Relaxed surfaces of Ga2InNa3O6 (C2/m)

Miller indices refer to the conventional cell with roughly a = 5.3 Å, b = 9.2 Å, c = 5.6 Å, beta = 108.4°. A slab's termination, or an adsorbate's site, needn't be the most stable one. Unless it was free, the lattice is the bulk crystal's, which may come from another functional.

A (131) slab (10 Ga, 5 In, 15 Na and 30 O atoms), relaxed in r2SCAN+rVV10:
60
Lattice="7.0957 0 0 -3.1405 8.2842 0 0 0 24.0185" pbc="T T F"
O 1.028 0.212 7.391
Na 0.026 2.536 7.369
O 2.438 3.214 7.413
Na 1.395 5.305 7.388
O 3.745 5.84 7.538
Na 2.709 8.001 7.467
In 2.91 1.154 7.599
O -1.008 4.726 7.614
O 4.895 2.022 7.737
Ga 4.192 3.968 7.758
Ga -1.603 6.665 7.754
O 0.353 7.347 7.751
O 4.289 3.797 9.697
O -1.431 6.71 9.702
Na 0.727 0.51 9.794
O 3.087 1.072 9.754
Ga 4.953 1.865 9.783
Na 2.038 3.264 9.795
In -0.796 4.625 9.792
Na 3.346 6.037 9.82
Ga 0.499 7.408 9.789
O 2.354 8.21 9.821
O -0.243 2.554 9.945
O 1.152 5.502 9.962
O 5.036 1.94 11.827
O 0.502 7.298 11.831
Na 2.721 1.251 11.995
Ga -0.163 2.624 12.009
Na 4.044 4.009 12.009
O -0.698 4.577 11.961
Ga 1.155 5.393 12.01
Na -1.728 6.766 12.023
In 2.474 8.151 12.009
O 1.69 3.441 12.057
O 0.491 0.719 12.187
O 3.052 6.078 12.192
O -0.16 2.516 14.057
O 1.236 5.464 14.073
Ga 0.493 0.61 14.229
Na 4.742 1.981 14.199
In 1.788 3.393 14.226
Na -1.046 4.754 14.223
Ga 3.135 6.152 14.235
Na 0.265 7.508 14.225
O 2.594 8.092 14.197
O 2.423 1.308 14.316
O 3.799 4.221 14.322
O -2.094 6.946 14.264
O 0.639 0.67 16.267
Ga 2.595 1.352 16.265
Ga 3.896 4.049 16.261
O 3.193 5.996 16.282
O 2 3.291 16.405
In -1.917 6.864 16.42
O 4.343 2.177 16.481
Na 5.379 0.016 16.551
Na -0.403 2.713 16.631
O -1.445 4.803 16.605
Na 0.966 5.482 16.649
O -0.036 7.806 16.627

A (10-1) slab (10 Ga, 5 In, 15 Na and 30 O atoms), relaxed in r2SCAN+rVV10:
60
Lattice="6.3987 0 0 0 9.1831 0 0 0 24.0282" pbc="T T F"
Na 3.171 1.512 7.385
O 5.036 2.934 7.397
O 5.036 6.249 7.397
Na 3.171 7.671 7.385
Na 3.17 4.592 7.461
O 1.244 0 7.611
O 5.044 0 7.551
In 6.339 4.592 7.601
Ga 6.274 1.496 7.759
O 1.363 2.956 7.751
O 1.363 6.227 7.751
Ga 6.274 7.687 7.759
O 0.032 1.612 9.698
O 0.032 7.571 9.698
In 1.491 0 9.795
Na 4.614 0 9.82
Ga 1.468 3.069 9.789
Na 4.638 3.064 9.8
O 0.121 4.592 9.762
O 2.802 4.592 9.815
Ga 1.468 6.115 9.789
Na 4.638 6.119 9.8
O 2.876 1.631 9.966
O 2.876 7.552 9.966
O 1.51 2.975 11.83
O 1.51 6.208 11.83
O 1.596 0 11.965
Ga 2.922 1.538 12.014
Na 6.121 1.532 12.014
In 2.922 4.592 12.014
Na 6.121 4.592 12.014
Ga 2.922 7.645 12.014
Na 6.121 7.651 12.014
O 4.248 0 12.063
O 4.334 2.975 12.198
O 4.334 6.208 12.198
O 2.968 1.631 14.063
O 2.968 7.552 14.063
Na 1.23 0 14.208
In 4.353 0 14.233
Na 1.206 3.064 14.228
Ga 4.376 3.069 14.239
O 3.042 4.592 14.213
Na 1.206 6.119 14.228
Ga 4.376 6.115 14.239
O 5.812 1.612 14.33
O 5.723 4.592 14.266
O 5.812 7.571 14.33
Ga 5.969 1.496 16.269
O 4.481 2.956 16.277
O 4.481 6.227 16.277
Ga 5.969 7.687 16.269
O 4.6 0 16.417
In 5.904 4.592 16.427
O 0.8 0 16.477
Na 2.674 1.512 16.643
O 0.808 2.934 16.631
Na 2.674 4.592 16.567
O 0.808 6.249 16.631
Na 2.674 7.671 16.643
